Relaxed structures: P4/nmm WO3(001) on P-3m1 BaMg2As2(0001)

3 cells of WO3(001) on 5 of BaMg2As2(0001), with [110] along [1-100]; the film is strained by +3.2% and −0.7% in the plane and −1.6% along its normal. The learned potential PET-MAD placed the film on the substrate, for up to three pairs of terminations. DFT then relaxed up to 6 Å on each side of the interface, with the rest of the substrate held and the rest of the film rigid, and the same atoms of each slab alone.

The interface (30 As, 15 Ba, 30 Mg, 108 O and 36 W atoms), relaxed in r2SCAN+rVV10:
219
Lattice="0 7.7389 0 -11.1701 -3.8694 0 0 0 60.48" pbc="T T F"
Mg -8.941 -2.578 7.759
Mg -6.707 1.292 7.759
Mg -2.239 1.292 7.759
Mg -4.473 5.161 7.759
Mg -0.004 5.161 7.759
As -6.705 -1.29 8.336
As -8.939 2.58 8.336
As -4.471 2.58 8.336
As -0.003 2.58 8.336
As -2.237 6.449 8.336
Ba -11.168 -3.865 10.533
Ba -8.934 0.005 10.533
Ba -4.466 0.005 10.533
Ba -6.7 3.874 10.533
Ba -2.232 3.874 10.533
As -8.936 -2.58 12.639
As -6.702 1.29 12.639
As -2.234 1.29 12.639
As -4.468 5.159 12.639
As 0 5.159 12.639
Mg -6.702 -1.29 13.437
Mg -8.936 2.58 13.437
Mg -4.468 2.58 13.437
Mg 0 2.58 13.437
Mg -2.234 6.449 13.437
Mg -8.936 -2.58 15.334
Mg -6.702 1.29 15.334
Mg -2.234 1.29 15.334
Mg -4.468 5.159 15.334
Mg 0 5.159 15.334
As -6.702 -1.29 16.133
As -8.936 2.58 16.133
As -4.468 2.58 16.133
As 0 2.58 16.133
As -2.234 6.449 16.133
Ba -8.936 0 18.25
Ba -4.468 0 18.25
Ba 0 0 18.25
Ba -6.702 3.869 18.25
Ba -2.234 3.869 18.25
As -8.936 -2.58 20.368
As -6.702 1.29 20.368
As -2.234 1.29 20.368
As -4.468 5.159 20.368
As 0 5.159 20.368
Mg -6.702 -1.29 21.166
Mg -8.936 2.58 21.166
Mg -4.468 2.58 21.166
Mg 0 2.58 21.166
Mg -2.234 6.449 21.166
Mg -8.936 -2.58 23.063
Mg -6.702 1.29 23.063
Mg -2.234 1.29 23.063
Mg -4.468 5.159 23.063
Mg 0 5.159 23.063
As -6.702 -1.29 23.862
As -8.936 2.58 23.862
As -4.468 2.58 23.862
As 0 2.58 23.862
As -2.234 6.449 23.862
Ba -2.233 3.887 25.786
Ba -11.156 -3.793 25.993
Ba -4.472 0.075 25.981
Ba -8.872 -0.098 26.127
Ba -6.759 3.757 26.138
As -4.341 5.233 27.659
As -0.127 5.23 27.661
As -2.227 1.745 28.223
As -9.118 -2.918 28.525
As -6.514 0.97 28.483
Mg -2.237 6.104 28.92
Mg -11.081 -0.935 28.999
Mg -4.556 2.929 28.992
Mg -6.559 -1.748 29.064
Mg -9.072 2.103 29.055
O -2.227 0.312 29.417
O -9.396 0.081 29.551
O -6.228 3.961 29.556
O -3.993 3.932 30.927
O -0.454 3.964 30.933
O -2.238 5.92 31.018
O -5.995 -1.625 31.066
O -9.593 2.238 31.069
O -4.103 0.22 31.269
O -0.344 0.185 31.259
W -9.627 0.151 31.351
W -2.222 0.236 31.356
O -2.213 2.114 31.425
W -5.99 4.044 31.352
O -9.722 -1.692 31.515
O -5.92 2.18 31.513
W -2.225 4.045 31.546
W -5.936 0.241 31.584
O -7.815 0.252 31.599
W -9.679 4.089 31.573
O -7.796 4.16 31.615
O -2.222 0.135 33.234
O -5.855 0.146 33.336
O -9.816 0.367 33.295
O -9.77 4.008 33.327
O -5.786 4.237 33.3
O -2.231 4.195 33.27
W -9.685 0.093 35.108
W -2.237 0.075 35.135
W -5.962 3.962 35.108
O -9.675 -1.68 35.211
O -7.807 0.292 35.244
O -4.082 0.307 35.237
O -0.361 0.292 35.244
O -5.952 2.189 35.211
O -7.806 4.177 35.237
O -4.084 4.161 35.244
O -0.359 4.177 35.237
O -2.228 6.059 35.211
O -5.932 -1.679 35.262
O -9.656 2.19 35.262
O -2.209 2.19 35.262
W -5.965 0.08 35.442
W -9.688 3.95 35.442
W -2.242 3.95 35.442
O -9.665 0.237 37.116
O -2.219 0.237 37.116
O -5.942 4.106 37.116
O -5.942 0.236 37.215
O -9.665 4.105 37.215
O -2.218 4.105 37.215
W -9.69 0.079 38.888
W -2.243 0.079 38.888
W -5.966 3.948 38.888
O -9.675 -1.68 39.068
O -5.932 -1.679 39.119
O -7.807 0.292 39.101
O -4.082 0.307 39.094
O -0.361 0.292 39.101
O -9.656 2.19 39.119
O -5.952 2.189 39.068
O -2.209 2.19 39.119
O -7.806 4.177 39.094
O -4.084 4.161 39.101
O -0.359 4.177 39.094
O -2.228 6.059 39.068
W -5.965 0.08 39.299
W -9.688 3.95 39.299
W -2.242 3.95 39.299
O -9.665 0.237 40.973
O -2.219 0.237 40.973
O -5.942 4.106 40.973
O -5.942 0.236 41.071
O -9.665 4.105 41.071
O -2.218 4.105 41.071
W -9.69 0.079 42.744
W -2.243 0.079 42.744
W -5.966 3.948 42.744
O -9.675 -1.68 42.924
O -5.952 2.189 42.924
O -2.228 6.059 42.924
O -5.932 -1.679 42.975
O -7.807 0.292 42.957
O -4.082 0.307 42.95
O -0.361 0.292 42.957
O -9.656 2.19 42.975
O -2.209 2.19 42.975
O -7.806 4.177 42.95
O -4.084 4.161 42.957
O -0.359 4.177 42.95
W -5.965 0.08 43.155
W -9.688 3.95 43.155
W -2.242 3.95 43.155
O -9.665 0.237 44.829
O -2.219 0.237 44.829
O -5.942 4.106 44.829
O -5.942 0.236 44.928
O -9.665 4.105 44.928
O -2.218 4.105 44.928
W -9.69 0.079 46.601
W -2.243 0.079 46.601
W -5.966 3.948 46.601
O -9.675 -1.68 46.781
O -5.932 -1.679 46.832
O -7.807 0.292 46.814
O -4.082 0.307 46.807
O -0.361 0.292 46.814
O -9.656 2.19 46.832
O -5.952 2.189 46.781
O -2.209 2.19 46.832
O -7.806 4.177 46.807
O -4.084 4.161 46.814
O -0.359 4.177 46.807
O -2.228 6.059 46.781
W -5.965 0.08 47.012
W -9.688 3.95 47.012
W -2.242 3.95 47.012
O -9.659 0.259 48.698
O -2.213 0.259 48.698
O -5.936 4.128 48.698
O -5.941 0.247 48.78
O -9.665 4.116 48.78
O -2.218 4.116 48.78
W -9.66 0.157 50.422
W -2.214 0.157 50.422
W -5.937 4.026 50.422
O -5.936 -1.678 50.839
O -9.659 -1.6 50.751
O -7.848 0.335 50.846
O -4.024 0.333 50.837
O -0.402 0.335 50.846
O -9.659 2.191 50.839
O -2.213 2.191 50.839
O -5.936 2.27 50.751
O -7.748 4.202 50.837
O -4.125 4.205 50.846
O -0.301 4.202 50.837
O -2.213 6.139 50.751
W -5.938 0.13 51.047
W -9.661 4 51.047
W -2.215 4 51.047
O -5.932 0.278 52.73
O -9.655 4.148 52.73
O -2.209 4.148 52.73

The strained slab of P4/nmm WO3(001) alone (108 O and 36 W atoms), relaxed in r2SCAN+rVV10:
144
Lattice="0 7.7389 0 -11.1701 -3.8694 0 0 0 38.4" pbc="T T F"
O -9.667 0.224 7.522
O -2.235 0.225 7.523
O -5.952 4.198 7.538
W -9.673 0.07 9.204
W -2.229 0.07 9.204
W -5.951 4.354 9.219
O -9.684 -1.741 9.409
O -5.95 -1.578 9.431
O -7.76 0.253 9.426
O -4.141 0.255 9.428
O -0.318 0.276 9.418
O -0.412 4.146 9.42
O -7.863 4.168 9.433
O -4.038 4.166 9.432
O -2.218 5.998 9.41
O -9.663 2.206 9.52
O -5.951 2.214 9.526
O -2.236 2.206 9.519
W -5.951 0.451 9.843
W -9.675 3.969 9.834
W -2.227 3.97 9.835
O -9.674 0.217 11.463
O -2.227 0.217 11.463
O -5.95 4.131 11.468
O -5.952 0.321 11.572
O -9.682 4.084 11.563
O -2.223 4.084 11.564
W -9.698 0.081 13.222
W -2.251 0.081 13.222
W -5.975 3.952 13.225
O -9.685 -1.68 13.44
O -5.962 2.189 13.44
O -2.239 6.059 13.44
O -5.942 -1.679 13.491
O -7.817 0.292 13.473
O -4.092 0.308 13.466
O -0.371 0.292 13.473
O -9.666 2.191 13.491
O -2.219 2.191 13.491
O -7.816 4.177 13.466
O -4.094 4.162 13.473
O -0.369 4.177 13.466
W -5.975 0.08 13.671
W -9.698 3.95 13.671
W -2.252 3.95 13.671
O -9.676 0.237 15.345
O -2.229 0.237 15.345
O -5.952 4.107 15.345
O -5.952 0.236 15.443
O -9.675 4.105 15.443
O -2.228 4.105 15.443
W -9.7 0.079 17.116
W -2.253 0.079 17.116
W -5.976 3.948 17.116
O -9.685 -1.68 17.296
O -5.942 -1.679 17.348
O -7.817 0.292 17.329
O -4.092 0.308 17.323
O -0.371 0.292 17.329
O -9.666 2.191 17.348
O -5.962 2.189 17.296
O -2.219 2.191 17.348
O -7.816 4.177 17.323
O -4.094 4.162 17.329
O -0.369 4.177 17.323
O -2.239 6.059 17.296
W -5.975 0.08 17.527
W -9.698 3.95 17.527
W -2.252 3.95 17.527
O -9.676 0.237 19.201
O -2.229 0.237 19.201
O -5.952 4.107 19.201
O -5.952 0.236 19.3
O -9.675 4.105 19.3
O -2.228 4.105 19.3
W -9.7 0.079 20.973
W -2.253 0.079 20.973
W -5.976 3.948 20.973
O -9.685 -1.68 21.153
O -5.942 -1.679 21.204
O -7.817 0.292 21.186
O -4.092 0.308 21.179
O -0.371 0.292 21.186
O -9.666 2.191 21.204
O -5.962 2.189 21.153
O -2.219 2.191 21.204
O -7.816 4.177 21.179
O -4.094 4.162 21.186
O -0.369 4.177 21.179
O -2.239 6.059 21.153
W -5.975 0.08 21.384
W -9.698 3.95 21.384
W -2.252 3.95 21.384
O -9.676 0.237 23.058
O -2.229 0.237 23.058
O -5.952 4.107 23.058
O -5.952 0.236 23.156
O -9.675 4.105 23.156
O -2.228 4.105 23.156
W -9.7 0.079 24.829
W -2.253 0.079 24.829
W -5.976 3.948 24.829
O -9.685 -1.68 25.009
O -7.817 0.292 25.043
O -4.092 0.308 25.035
O -0.371 0.292 25.043
O -5.962 2.189 25.009
O -7.816 4.177 25.035
O -4.094 4.162 25.043
O -0.369 4.177 25.035
O -2.239 6.059 25.009
O -5.942 -1.679 25.06
O -9.666 2.191 25.06
O -2.219 2.191 25.06
W -5.975 0.08 25.24
W -9.698 3.95 25.24
W -2.252 3.95 25.24
O -9.669 0.259 26.926
O -2.223 0.259 26.926
O -5.946 4.128 26.926
O -5.952 0.247 27.009
O -9.675 4.116 27.009
O -2.228 4.116 27.009
W -9.671 0.157 28.651
W -2.224 0.157 28.651
W -5.947 4.026 28.651
O -9.669 -1.6 28.98
O -5.946 2.27 28.98
O -2.223 6.139 28.98
O -5.946 -1.678 29.068
O -7.859 0.335 29.075
O -4.034 0.333 29.065
O -0.412 0.335 29.075
O -9.67 2.191 29.068
O -2.223 2.191 29.068
O -7.758 4.202 29.065
O -4.135 4.205 29.075
O -0.311 4.202 29.065
W -5.948 0.13 29.275
W -9.671 4 29.275
W -2.225 4 29.275
O -5.942 0.278 30.958
O -9.666 4.148 30.958
O -2.219 4.148 30.958
